Relaxed point defects in BaSnO3 (Pm-3m)

Each is one defect in a periodic cell, named by the atoms that it adds and removes. Nearby atoms may have rearranged, and its site needn't be the most stable one. Unless it was free, the lattice is the bulk crystal's, which may come from another functional.

O in place of one Sn atom (Ba12O37Sn11, charge -4), loosely relaxed in r2SCAN:
60
Lattice="4.1313 8.2626 4.1313 4.1313 4.1313 -8.2626 -4.1313 8.2626 -4.1313" pbc="T T T"
O 0.614 13.961 -10.445
Ba 0.197 12.539 -8.382
Ba 0.01 8.287 -8.283
O 2.174 6.169 -8.242
O 2.071 10.225 -8.249
O 2.116 14.492 -8.073
O -1.917 8.222 -6.282
Sn -2.01 10.34 -6.289
O 0.047 10.499 -6.283
O 2.176 4.167 -6.151
Sn 1.915 6.231 -6.172
O 1.718 8.282 -6.159
O 4.114 10.22 -6.201
Sn 2.071 10.303 -6.208
O 2.217 12.364 -6.182
O 6.067 12.395 -6.216
O -0.013 14.357 -6.193
O 4.143 18.425 -6.237
Sn 2.068 14.44 -6.129
O 4.179 14.562 -6.063
O 1.968 16.566 -6.117
O 3.817 6.787 -6.008
O -2 10.32 -4.349
Ba 4.122 12.362 -4.174
O 2.087 18.587 -4.165
Ba 0.01 4.124 -4.108
O 1.901 6.201 -4.121
Ba -3.962 8.292 -4.094
Ba 4.277 8.292 -4.087
O 2.155 10.332 -4.148
O 6.172 10.41 -4.105
O 2.014 14.431 -4.128
Ba -0.14 8.403 -3.967
Ba -0.132 12.244 -4.012
O 4.077 14.27 -2.207
O 1.982 4.142 -2.141
Sn -2.024 6.081 -2.064
Sn 2.078 6.188 -2.081
O -2.029 8.02 -2.085
O 2.244 8.248 -2.071
O 0.17 10.258 -2.076
Sn 2.126 10.319 -2.069
Sn 6.25 10.366 -2.071
O 2.001 12.398 -2.093
Sn 2.048 14.438 -2.07
O 0.022 14.613 -2.064
O -1.913 4.077 -2.049
O 0.05 6.199 -2.006
O 4.166 10.458 -2.026
Ba -0.14 8.364 -0.159
Ba -0.152 12.225 -0.163
O 2.11 6.24 -0.027
Ba 4.128 8.243 -0.004
O 2.08 10.32 0.026
O 2.147 14.373 -0.037
Ba 0.21 3.999 0.097
Sn 2.061 6.249 2.045
O 4.14 10.193 1.978
O 2.163 4.3 2.074
Sn 2.091 10.305 2.083

O in place of one Sn atom (Ba12O37Sn11, charge -1, atomic moments summing to 0.9 μB), loosely relaxed in r2SCAN:
60
Lattice="4.1313 8.2626 4.1313 4.1313 4.1313 -8.2626 -4.1313 8.2626 -4.1313" pbc="T T T"
Sn 2.071 10.172 -10.311
O 0.038 10.391 -10.283
O 2.022 12.658 -10.08
O 2.095 14.018 -9.873
O 2.002 14.323 -8.522
O 2.092 10.316 -8.307
Ba -0.094 12.428 -8.268
Ba 4.18 4.285 -8.177
Ba 0.012 8.27 -8.239
Ba 4.291 8.103 -8.096
O 0.02 10.407 -6.3
O 2.091 12.424 -6.322
O 0.055 14.439 -6.284
O 4.08 14.455 -6.331
O 2.087 16.471 -6.27
O -0.028 6.198 -6.152
Sn 1.981 6.215 -6.185
O 3.926 6.208 -6.212
O 1.97 8.312 -6.18
Sn -2.064 10.323 -6.234
Sn 2.066 10.36 -6.225
O 4.114 10.372 -6.212
O 6.171 12.394 -6.164
Sn 2.063 14.42 -6.059
Ba 4.162 8.2 -4.282
O -2.032 10.272 -4.275
O 2.101 10.419 -4.165
O 6.06 14.489 -4.174
Ba 0.009 4.119 -4.12
O 1.995 6.178 -4.108
O -2.088 6.372 -4.051
Ba -0.033 8.411 -4.069
O 6.23 10.357 -4.103
Ba 4.138 12.363 -4.118
O 2.11 14.393 -4.081
Ba -0.14 12.235 -3.975
O 2.122 16.511 -2.18
O 2.02 4.166 -2.088
Sn 2.062 6.212 -2.082
O -0.052 6.309 -2.071
O 2.171 8.238 -2.13
Sn 2.141 10.312 -2.072
O 4.158 10.311 -2.086
Sn 6.212 10.324 -2.091
O 6.12 12.372 -2.057
O 0.034 14.539 -2.06
O 0.187 10.299 -2.044
Sn 2.06 14.483 -2.019
O 2.112 12.433 -1.95
Ba -0.081 12.307 -0.165
O 2.095 6.268 -0.039
Ba 4.141 8.249 0.001
Ba 0.071 8.266 -0.034
O 2.149 10.243 0.014
O 6.177 10.315 -0.032
O 2.036 12.333 1.967
O 2.081 4.281 2.077
Sn 2.083 6.24 2.077
Sn 2.061 10.307 2.05
O 4.112 10.305 2.055

O in place of one Sn atom (Ba12O37Sn11, charge -3, atomic moments summing to 0.9 μB), loosely relaxed in r2SCAN:
60
Lattice="4.1313 8.2626 4.1313 4.1313 4.1313 -8.2626 -4.1313 8.2626 -4.1313" pbc="T T T"
O 0.857 14.144 -10.655
O 2.047 12.181 -10.299
Ba 3.977 12.508 -8.405
Ba 3.955 16.354 -8.426
Ba 0.014 8.269 -8.273
Ba 0.164 12.476 -8.299
O 2.184 6.214 -8.23
O 2.082 10.208 -8.245
O 2.052 14.489 -8.089
Sn -2.044 10.335 -6.27
O 0.031 10.409 -6.272
O 2.233 4.163 -6.197
Sn 1.931 6.206 -6.182
Sn 2.073 10.309 -6.196
O 4.11 10.296 -6.191
O 2.146 12.364 -6.19
O 4.128 18.424 -6.215
O 1.927 8.248 -6.147
O 6.142 12.401 -6.146
O -0.023 14.368 -6.133
Sn 2.048 14.437 -6.14
O 4.171 14.518 -6.094
O 1.974 16.553 -6.088
O 3.972 6.554 -5.927
O -2.023 10.306 -4.32
O 2.091 2.126 -4.153
Ba 4.111 12.363 -4.174
Ba -0.011 4.131 -4.108
O 2.026 6.168 -4.141
Ba -4.007 8.223 -4.149
Ba 4.264 8.306 -4.082
O 2.13 10.341 -4.148
O 6.186 10.381 -4.1
O 2.057 14.408 -4.128
Ba -0.139 8.404 -3.981
Ba -0.14 12.247 -4.014
O 2.164 16.49 -2.17
O -1.951 4.091 -2.068
O 1.996 4.148 -2.096
Sn -2.06 6.099 -2.073
O 0.029 6.205 -2.076
Sn 2.075 6.199 -2.079
O 2.215 8.249 -2.112
O 0.15 10.27 -2.073
Sn 2.111 10.318 -2.072
Sn 6.238 10.346 -2.065
O 2.038 12.397 -2.07
O 4.087 14.325 -2.149
Sn 2.044 14.438 -2.075
O 0.011 14.566 -2.088
O 4.161 10.445 -2.036
O 2.037 6.297 -0.026
Ba 4.115 8.243 -0.007
O 2.091 10.292 0.021
O 2.099 14.411 -0.036
Ba 0.155 4.094 0.059
O 2.097 4.296 2.047
Sn 2.046 6.248 2.045
O 4.129 10.233 1.991
Sn 2.086 10.314 2.074

O in place of one Sn atom (Ba12O37Sn11, charge +1, atomic moments summing to 2.6 μB), loosely relaxed in r2SCAN:
60
Lattice="4.1313 8.2626 4.1313 4.1313 4.1313 -8.2626 -4.1313 8.2626 -4.1313" pbc="T T T"
Sn 2.062 10.181 -10.305
O 0.029 10.403 -10.308
O 2.105 12.654 -10.148
O 2.039 14.007 -9.881
O 2.084 14.274 -8.527
O 2.049 10.359 -8.292
Ba -0.063 12.415 -8.26
Ba 4.163 4.225 -8.198
Ba 0.001 8.263 -8.243
Ba 4.231 8.175 -8.144
Sn -2.091 10.334 -6.255
O 2.057 12.414 -6.251
O 4.078 14.43 -6.313
O 0.048 14.469 -6.295
O 2.102 16.471 -6.29
O -0.036 6.228 -6.157
Sn 1.973 6.213 -6.215
O 3.952 6.162 -6.197
O 2.004 8.302 -6.212
Sn 2.07 10.349 -6.215
O -0.009 10.378 -6.21
O 4.137 10.35 -6.225
O 6.201 12.405 -6.182
O 6.184 8.382 -6.127
Sn 2.06 14.43 -6.059
Ba 4.147 8.199 -4.235
O -2.034 10.35 -4.242
O 2.117 10.373 -4.16
O 6.093 14.469 -4.166
Ba -0.003 4.136 -4.125
O 2.033 6.202 -4.132
Ba -0.031 8.374 -4.085
O 6.225 10.343 -4.133
Ba 4.124 12.372 -4.129
O 2.082 14.439 -4.073
O -2.079 6.345 -4.049
Ba -0.064 12.296 -4.043
O 2.04 4.162 -2.117
Sn 2.071 6.204 -2.078
O 2.099 8.249 -2.108
Sn 2.152 10.334 -2.066
O 4.164 10.284 -2.09
Sn 6.211 10.311 -2.099
O 0.175 10.357 -2.116
O 6.115 12.371 -2.073
O 0.02 14.48 -2.055
O 2.072 16.531 -2.114
O -0.016 2.069 -2.048
O -0.043 6.263 -2.049
O 2.121 12.434 -1.984
Sn 2.053 14.488 -2.012
Ba -0.052 12.326 -0.107
O 2.112 6.211 -0.028
Ba 0.068 8.262 -0.022
Ba 4.138 8.254 -0.011
O 2.129 10.283 0.009
O 6.19 10.302 -0.039
O 2.021 12.339 2.022
Sn 2.091 6.258 2.058
Sn 2.054 10.316 2.052

Ba in place of one O atom (Ba13O35Sn12, charge +2), loosely relaxed in r2SCAN:
60
Lattice="4.1313 8.2626 4.1313 4.1313 4.1313 -8.2626 -4.1313 8.2626 -4.1313" pbc="T T T"
O 2.057 8.281 -10.326
O 0.01 10.328 -10.315
O 1.957 12.444 -10.324
O 2.067 10.32 -8.264
O 2.018 14.475 -8.28
O 2.12 6.16 -8.244
O -2.053 10.323 -8.227
Ba 4.184 16.549 -8.16
Ba 0.014 12.179 -8.043
O 0.027 14.394 -6.252
O 2.173 4.158 -6.187
Sn 1.53 6.147 -6.219
Ba 4.133 6.195 -6.192
O 2.148 8.194 -6.205
O 6.113 8.214 -6.206
Sn -2.103 10.286 -6.156
Sn 2.078 10.259 -6.182
O 4.119 10.284 -6.208
Sn 6.141 10.276 -6.223
O 2.084 12.352 -6.2
O 6.174 12.361 -6.216
Sn 2.071 14.447 -6.211
Sn 6.191 14.449 -6.181
O 4.131 14.454 -6.194
O 2.073 16.536 -6.173
O -0.001 10.243 -6.147
O 2.097 6.186 -4.179
Ba 4.073 12.349 -4.233
Ba 0.027 12.417 -4.225
O 1.999 14.421 -4.158
Ba 4.065 16.553 -4.177
Ba 0.001 8.247 -4.14
O -2.096 10.32 -4.083
O 2.142 10.321 -4.116
O 6.195 10.319 -4.129
Ba -0.033 4.087 -4.037
Ba 4.195 8.445 -3.925
O 2.061 4.121 -2.067
Sn -2.081 6.246 -2.083
Sn 2.105 6.219 -2.107
O -0.001 6.275 -2.12
O 2.247 8.27 -2.056
O 0.317 10.088 -2.051
O 2.036 12.377 -2.065
O -0.103 14.363 -2.091
Sn 1.88 14.413 -2.097
O 3.815 14.602 -2.081
O 1.916 16.492 -2.072
O -0.026 2.096 -2.011
Sn -1.521 10.345 -2.043
Sn 2.245 10.349 -2.035
O 4.23 10.43 -2.041
Sn 6.252 10.358 -2.036
Ba -0.014 4.336 -0.234
Ba -0.062 16.324 -0.2
O 2.05 6.181 -0.035
Ba 4.132 8.251 0.003
O 2.129 10.342 0.028
O 1.987 14.445 -0.015
Ba 0.066 8.206 0.051

Ba in place of one O atom (Ba13O35Sn12, charge +4), loosely relaxed in r2SCAN:
60
Lattice="4.1313 8.2626 4.1313 4.1313 4.1313 -8.2626 -4.1313 8.2626 -4.1313" pbc="T T T"
Sn 2.068 10.387 -10.322
O 0.003 10.787 -10.306
O 1.936 14.421 -8.363
O 2.171 6.135 -8.167
O -2.037 10.337 -8.237
O 2.026 10.311 -8.238
Ba -0.007 12.097 -7.757
Sn 6.134 10.238 -6.255
Ba 4.148 5.353 -6.175
Sn 1.546 6.282 -6.216
O -0.285 6.671 -6.161
O 2.294 8.152 -6.19
O 5.935 8.162 -6.213
Sn 2.103 10.234 -6.156
O 4.124 10.348 -6.231
O 2.056 12.359 -6.169
O 4.132 14.399 -6.221
Sn 2.083 14.466 -6.226
Sn 6.173 14.464 -6.193
O 2.217 16.552 -6.241
O 6.067 16.565 -6.15
O -0.02 10.152 -6.055
Sn -2.141 10.264 -6.125
O 2.204 6.134 -4.245
O 6.212 10.311 -4.161
Ba 4.111 12.34 -4.239
Ba 0.083 12.449 -4.202
O 2.037 14.455 -4.172
Ba 4.025 16.582 -4.19
Ba -0.009 8.293 -4.052
O 2.142 10.288 -4.124
Ba -0.018 4.085 -4.047
Ba 4.168 8.33 -4.033
O -2.238 10.238 -3.98
O 0.006 6.149 -2.133
Sn 2.071 6.204 -2.095
O 4.14 6.221 -2.106
O 2.003 8.271 -2.082
O 4.233 10.214 -2.054
Sn 2.25 10.351 -2.052
Sn 6.232 10.383 -2.066
O 0.31 10.711 -2.083
O 2.387 12.427 -2.086
O 5.998 12.498 -2.079
O -0.072 14.216 -2.119
Sn 1.956 14.404 -2.112
O 1.812 16.509 -2.145
O -0.051 2.134 -2.028
O 2.095 4.085 -1.983
O -1.844 8.374 -2.011
Sn -1.547 10.457 -2.036
Ba -0.037 4.216 -0.115
Ba 4.116 8.251 -0.071
O 2.058 6.161 -0.034
O 2.114 10.364 0.008
O 1.974 14.466 0.005
Ba 0.065 8.209 0.056
Ba 0.096 12.439 0.096
O 2.074 8.226 1.991
Ba 4.028 7.993 3.667

Ba in place of one O atom (Ba13O35Sn12, charge +3, atomic moments summing to 1 μB), loosely relaxed in r2SCAN:
60
Lattice="4.1313 8.2626 4.1313 4.1313 4.1313 -8.2626 -4.1313 8.2626 -4.1313" pbc="T T T"
O 2.057 8.285 -10.316
O 0.004 10.356 -10.311
Sn 2.046 10.39 -10.342
O 1.941 12.483 -10.319
O 2.068 10.318 -8.263
O 2.011 14.479 -8.322
O 2.128 6.161 -8.205
O -2.058 10.33 -8.228
Ba 4.19 16.558 -8.141
Ba 0.013 12.173 -8.038
O 0.026 14.386 -6.28
O 2.19 4.199 -6.19
Sn 1.52 6.147 -6.221
Ba 4.138 6.204 -6.199
O 2.157 8.154 -6.209
O 6.113 8.175 -6.202
Sn 2.081 10.248 -6.182
O 4.126 10.249 -6.21
Sn 6.146 10.268 -6.222
O 2.088 12.35 -6.211
O 6.171 12.361 -6.202
Sn 2.07 14.45 -6.222
Sn 6.192 14.449 -6.172
O 4.13 14.458 -6.193
O 2.069 16.539 -6.183
O -0.004 10.24 -6.142
Sn -2.106 10.288 -6.149
O 2.114 6.182 -4.216
Ba 4.065 12.343 -4.247
Ba 0.034 12.433 -4.235
O 1.991 14.427 -4.164
Ba 4.053 16.558 -4.19
Ba -0.004 8.243 -4.142
O 2.134 10.315 -4.125
O 6.197 10.319 -4.129
O -2.108 10.325 -4.048
Ba 4.199 8.451 -3.922
O 2.058 4.122 -2.068
Sn 2.109 6.218 -2.114
O 0.003 6.277 -2.123
O 2.256 8.26 -2.063
O 4.225 10.446 -2.052
O 2.019 12.375 -2.065
O -0.1 14.362 -2.083
Sn 1.885 14.414 -2.098
O 3.819 14.592 -2.095
O 1.923 16.501 -2.062
O -0.024 2.097 -1.985
O 0.315 10.051 -2.041
Sn -1.502 10.348 -2.044
Sn 2.237 10.348 -2.033
Sn 6.246 10.371 -2.036
Ba -0.013 4.332 -0.231
Ba -0.065 16.327 -0.201
O 2.053 6.175 -0.034
Ba 4.131 8.253 0.004
O 2.135 10.339 0.033
O 1.992 14.452 -0.006
Ba 0.075 8.202 0.068
Ba 4.088 12.336 0.099

Ba in place of one Sn atom (Ba13O36Sn11, charge -2), relaxed in r2SCAN:
60
Lattice="4.1313 8.2626 4.1313 4.1313 4.1313 -8.2626 -4.1313 8.2626 -4.1313" pbc="T T T"
Ba 2.063 14.455 -10.328
Ba 0.006 8.268 -8.253
Ba 0.023 12.427 -8.265
O 2.091 10.25 -8.248
O 2.041 14.471 -7.982
Sn -2.06 10.332 -6.325
O 0.023 10.357 -6.289
Sn 1.936 6.201 -6.19
O 3.85 6.187 -6.191
O 1.99 8.281 -6.185
O 6.207 8.54 -6.185
Sn 2.068 10.327 -6.201
O 4.115 10.408 -6.221
O 4.148 14.457 -6.157
Sn 6.195 14.458 -6.197
O 6.189 16.481 -6.193
O 4.116 18.511 -6.199
O 2.047 12.374 -6.122
O -0.025 14.434 -6.102
Sn 2.058 14.455 -6.068
O 2.042 16.547 -6.118
O -2.049 10.325 -4.411
Ba 4.131 8.226 -4.157
O 2.15 10.295 -4.156
O 6.144 14.452 -4.151
Ba 0.009 4.136 -4.123
O 1.983 6.23 -4.108
Ba -4.103 8.295 -4.104
Ba -0.002 8.296 -4.107
O 6.203 10.419 -4.116
Ba -0.026 12.358 -4.128
Ba 4.12 12.388 -4.14
O 2.072 14.437 -4.085
O 2.089 4.149 -2.147
Sn -2.06 6.068 -2.061
Sn 2.061 6.195 -2.062
O -2.06 7.981 -2.081
O 2.131 8.243 -2.08
O 0.278 10.347 -2.077
Sn 2.192 10.323 -2.073
O 4.176 10.299 -2.067
Sn 6.22 10.328 -2.089
O 2.151 12.415 -2.096
O 0.015 14.548 -2.064
O 4.084 14.486 -2.062
O 2.092 16.503 -2.14
O 0.016 6.103 -2.043
O 6.114 12.372 -2.035
Sn 2.042 14.458 -2.043
Ba 0.03 4.117 0.032
O 2.036 6.275 -0.015
Ba -0.032 8.272 -0.032
Ba 4.123 8.256 -0.009
O 2.115 10.331 0.019
O 6.191 10.349 -0.046
Ba -0.031 12.359 -0.03
O 2.055 14.365 -0.016
O 4.111 10.327 2.023
Sn 2.06 6.323 2.06
O 2.066 8.304 2.063

Ba in place of one Sn atom (Ba13O36Sn11, charge -1, atomic moments summing to 0.9 μB), loosely relaxed in r2SCAN:
60
Lattice="4.1313 8.2626 4.1313 4.1313 4.1313 -8.2626 -4.1313 8.2626 -4.1313" pbc="T T T"
Ba 0.001 8.266 -8.253
Ba 0.024 12.398 -8.272
Ba 4.105 16.512 -8.285
O 2.082 10.257 -8.241
O 2.112 14.445 -7.99
O 3.86 6.184 -6.263
Sn -2.054 10.33 -6.336
O 0.012 10.342 -6.259
Sn 1.928 6.199 -6.184
O 2.003 8.275 -6.171
O 6.191 8.545 -6.185
Sn 2.062 10.327 -6.194
O 4.108 10.414 -6.202
O 6.187 16.475 -6.189
O 4.119 18.517 -6.194
O 2.026 12.378 -6.117
O -0.014 14.445 -6.132
Sn 2.052 14.456 -6.058
O 4.147 14.451 -6.149
O 2.048 16.538 -6.141
O -2.117 10.343 -4.404
Ba 4.136 8.256 -4.156
Ba 0.011 4.135 -4.129
O 2.019 6.224 -4.12
Ba -4.106 8.275 -4.11
Ba -0.006 8.268 -4.106
O 2.112 10.3 -4.144
O 6.207 10.42 -4.12
Ba -0.025 12.389 -4.122
Ba 4.118 12.39 -4.134
O 2.067 14.446 -4.077
O 6.133 14.453 -4.147
O 2.105 4.145 -2.148
Sn -2.059 6.059 -2.059
O 0.022 6.106 -2.06
Sn 2.068 6.196 -2.069
O -2.055 7.978 -2.081
O 2.127 8.249 -2.092
Ba -2.067 10.327 -2.066
Sn 2.201 10.325 -2.079
O 4.183 10.297 -2.083
Sn 6.225 10.328 -2.095
O 2.139 12.407 -2.095
O 0.01 14.537 -2.07
O 2.083 16.511 -2.121
O 0.269 10.34 -2
O 6.121 12.379 -2.037
Sn 2.036 14.458 -2.037
O 4.077 14.489 -2.048
O 6.196 10.34 -0.055
Ba 0.024 4.136 0.026
O 2.047 6.269 -0.023
Ba -0.027 8.257 -0.027
Ba 4.13 8.257 -0.011
O 2.128 10.333 0.015
O 2.052 14.365 -0.012
O 4.113 10.335 2.016
Sn 2.058 6.333 2.058
O 2.071 8.312 2.058
Sn 2.064 10.328 2.065

Sn in place of one O atom (Ba12O35Sn13, charge +2), loosely relaxed in r2SCAN:
60
Lattice="4.1313 8.2626 4.1313 4.1313 4.1313 -8.2626 -4.1313 8.2626 -4.1313" pbc="T T T"
O 0.047 10.318 -10.259
O 2.152 10.311 -8.261
O 1.861 14.439 -8.241
Ba 0.101 12.039 -7.894
Sn 1.597 6.499 -6.621
O 4.098 14.487 -6.518
O 2.33 4.161 -6.161
O 6.151 8.232 -6.175
O 1.954 8.396 -6.188
Sn 2.105 10.353 -6.156
O 2.105 12.381 -6.151
Sn 2.087 14.477 -6.205
O 2.054 16.576 -6.209
Sn -2.119 10.304 -6.139
O -0.032 10.303 -6.096
O 4.146 10.3 -6.129
O -0.15 6.152 -5.952
O 0.064 14.416 -5.966
Sn 3.732 5.742 -5.701
O 5.73 14.503 -4.406
Ba 3.991 16.663 -4.291
Ba 4.092 12.35 -4.22
O 2.028 2.081 -4.1
Ba 0.056 4.141 -4.119
O 2.486 6.137 -4.084
Ba 0.01 8.287 -4.088
O -2.115 10.299 -4.068
O 2.063 10.332 -4.109
O 6.277 10.371 -4.145
Ba 0.002 12.386 -4.097
O 2.254 14.49 -4.145
Ba 4.209 8.452 -3.998
O 0.089 6.185 -2.207
O -0.034 14.463 -2.172
O -2.02 4.153 -2.129
Sn -2.017 6.197 -2.102
O -1.964 8.231 -2.055
O 2.155 8.273 -2.083
Sn 2.134 10.359 -2.076
Sn 6.258 10.38 -2.063
O 4.207 10.467 -2.14
O 2.033 12.407 -2.101
Sn 1.992 14.453 -2.098
O 2.047 16.521 -2.088
O 2.072 4.105 -2.02
Sn 2.159 6.192 -2.046
Sn -1.885 10.303 -2.027
O 0.088 10.318 -1.978
O -0.04 2.056 -1.947
Ba 0.013 16.414 -0.174
Ba 0.022 4.208 -0.09
O 2.236 10.347 -0.065
O 1.975 6.171 -0.005
Ba 0.041 8.219 -0.026
Ba 4.15 8.279 -0.014
Ba 0.024 12.439 -0.014
O 1.94 14.485 -0.026
Sn 2.032 10.342 1.922
Sn 2.052 6.191 2.041
O 2.054 8.26 2.008

Sn in place of one O atom (Ba12O35Sn13, charge +4), loosely relaxed in r2SCAN:
60
Lattice="4.1313 8.2626 4.1313 4.1313 4.1313 -8.2626 -4.1313 8.2626 -4.1313" pbc="T T T"
O 0.039 10.371 -10.263
O 1.649 14.489 -8.412
O 2.17 10.273 -8.279
Ba 4.152 16.573 -8.209
Ba 0.041 12.147 -8.149
Sn 1.697 6.072 -6.365
O 4.071 14.414 -6.38
O 2.145 4.156 -6.181
O 2.428 8.087 -6.17
O 0.053 10.126 -6.242
Sn -2.066 10.28 -6.219
Sn 2.099 10.283 -6.208
Sn 6.143 10.305 -6.2
O 2.013 12.382 -6.243
Sn 2.035 14.466 -6.214
O 2.107 16.546 -6.207
O 6.161 16.504 -6.215
O -0.164 6.317 -6.054
O 5.778 8.101 -6.136
O 4.118 10.364 -6.096
Sn 4.103 6.72 -5.598
O 2.452 6.253 -4.274
Ba 0.045 8.223 -4.163
O -1.975 10.335 -4.157
Ba 0.051 12.421 -4.209
Ba 4.03 12.394 -4.243
O 6.053 14.431 -4.193
Ba 4.066 16.52 -4.218
O 2.017 10.317 -4.121
O 6.24 10.351 -4.115
O 2.104 14.456 -4.145
O 2.06 18.566 -4.129
Ba 4.16 8.706 -3.689
O 0.065 6.159 -2.241
Sn -1.732 10.214 -2.189
O 2.158 4.111 -2.126
Sn -2.038 6.17 -2.104
Sn 2.119 6.201 -2.082
O -1.969 8.241 -2.09
O 2.043 8.291 -2.059
O 2.128 12.418 -2.1
O -0.1 14.291 -2.124
Sn 1.946 14.443 -2.079
O 1.941 16.497 -2.064
O -0.003 2.092 -1.998
O 4.139 6.283 -1.996
Sn 2.112 10.393 -2.021
Sn 6.272 10.369 -2.035
O 4.187 10.464 -2.009
O 0.126 10.481 -1.879
Ba 0.016 4.196 -0.236
Ba -0.017 16.468 -0.075
O 1.984 6.125 -0.006
Ba 0.064 8.196 0.015
O 2.166 10.334 0.001
Ba 4.1 12.339 0.036
O 1.953 14.452 -0.011
Ba 4.119 8.256 0.051
O 2.076 8.244 2.04
Sn 2.042 10.304 2.015

Sn in place of one O atom (Ba12O35Sn13, charge +3, atomic moments summing to 0.9 μB), loosely relaxed in r2SCAN:
60
Lattice="4.1313 8.2626 4.1313 4.1313 4.1313 -8.2626 -4.1313 8.2626 -4.1313" pbc="T T T"
O 0.038 10.368 -10.261
O 2.176 10.273 -8.287
O 1.66 14.502 -8.34
Ba 0.043 12.151 -8.153
Ba 4.136 16.57 -8.218
Sn 1.715 6.067 -6.387
O 4.071 14.408 -6.393
O 0.047 10.131 -6.262
O 2.087 4.113 -6.175
Sn -2.059 10.279 -6.219
Sn 2.104 10.285 -6.207
Sn 6.142 10.301 -6.203
O 1.991 12.373 -6.232
Sn 2.029 14.462 -6.217
O 2.11 16.549 -6.195
O -0.15 6.313 -6.057
O 2.42 8.176 -6.148
O 5.791 8.166 -6.134
O 4.122 10.44 -6.096
Sn 4.085 6.695 -5.635
O 2.473 6.264 -4.207
Ba 0.06 8.222 -4.167
O -1.93 10.327 -4.178
Ba 0.039 12.414 -4.2
Ba 4.035 12.389 -4.238
O 6.01 14.434 -4.238
Ba 4.076 16.521 -4.221
O 2.008 10.332 -4.111
O 6.249 10.35 -4.115
O 2.133 14.453 -4.146
O 2.053 18.554 -4.126
Ba 4.156 8.678 -3.718
O 0.075 6.132 -2.253
Sn -1.763 10.209 -2.182
O 2.164 4.107 -2.125
Sn -2.032 6.165 -2.11
Sn 2.127 6.201 -2.083
O -1.919 8.208 -2.085
O 2.029 8.294 -2.054
O 2.132 12.416 -2.092
O -0.09 14.294 -2.135
Sn 1.956 14.442 -2.082
O 1.936 16.494 -2.064
O 0 2.1 -1.996
Sn 2.099 10.387 -2.026
O 4.17 10.433 -2.01
Sn 6.263 10.354 -2.034
O 4.138 6.286 -1.91
O 0.106 10.481 -1.884
Ba 0.015 4.2 -0.234
O 1.964 6.134 -0.01
Ba 0.054 8.196 0.012
Ba 4.12 8.255 0.049
O 2.165 10.336 -0.005
Ba 4.113 12.336 0.023
O 1.944 14.449 -0.018
O 2.105 8.239 2.032
Sn 2.038 10.302 2.002
O 2.032 12.376 2.032
Ba 4.11 8.204 4.057

Sn in place of one O atom (Ba12O35Sn13, charge -1, atomic moments summing to 0.7 μB), loosely relaxed in r2SCAN:
60
Lattice="4.1313 8.2626 4.1313 4.1313 4.1313 -8.2626 -4.1313 8.2626 -4.1313" pbc="T T T"
O -0.001 10.275 -10.274
O 2.042 12.315 -10.309
O 2.131 10.29 -8.286
Ba 0.032 12.403 -8.255
Ba 4.14 12.338 -8.208
O 2.097 14.476 -8.183
Ba 4.131 16.507 -8.223
O -1.967 8.239 -6.25
O 0.011 10.516 -6.346
O 4.132 14.488 -6.268
Sn 1.789 6.097 -6.223
Sn 4.119 6.951 -6.206
O 1.596 8.296 -6.208
Sn -2.015 10.309 -6.211
Sn 2.055 10.26 -6.208
O 4.132 10.291 -6.151
O 2.139 12.345 -6.204
O 6.138 12.342 -6.193
Sn 2.093 14.423 -6.176
Sn 6.178 14.419 -6.207
O 0.02 14.431 -6.142
O 2.031 16.531 -6.091
O -1.789 10.255 -4.21
Ba 4.103 12.335 -4.194
Ba 0.034 12.386 -4.21
O 5.984 14.426 -4.214
Ba 4.109 16.531 -4.165
O 1.987 6.167 -4.075
Ba 0.009 8.208 -4.131
O 2.042 10.315 -4.106
O 6.223 10.275 -4.11
O 2.106 14.399 -4.134
Ba 4.159 8.431 -3.72
O -0.004 6.292 -2.152
O 2.043 4.137 -2.101
Sn -2.087 6.189 -2.099
Sn 2.088 6.215 -2.076
Sn -1.806 10.244 -2.092
O 6.21 12.305 -2.085
O -1.573 12.437 -2.101
Sn 1.984 14.442 -2.074
O -0.011 14.668 -2.108
O 0.012 2.012 -1.982
O 2.159 8.275 -1.985
Sn 2.092 10.349 -2.029
Sn 6.22 10.317 -2.026
O 4.124 10.472 -2.024
O 1.895 12.379 -2.042
O 3.98 14.236 -2.003
O 0.124 10.117 -1.942
Ba 0.002 4.327 -0.429
O 2.02 6.192 -0.021
O 2.15 10.31 0.028
O 6.122 10.339 0.018
Ba 4.119 12.359 0.015
O 1.976 14.473 -0.02
Ba 4.129 8.262 0.064
O 2.096 12.39 1.989
Sn 2.068 6.128 2.062
Ba 4.111 8.24 4.109
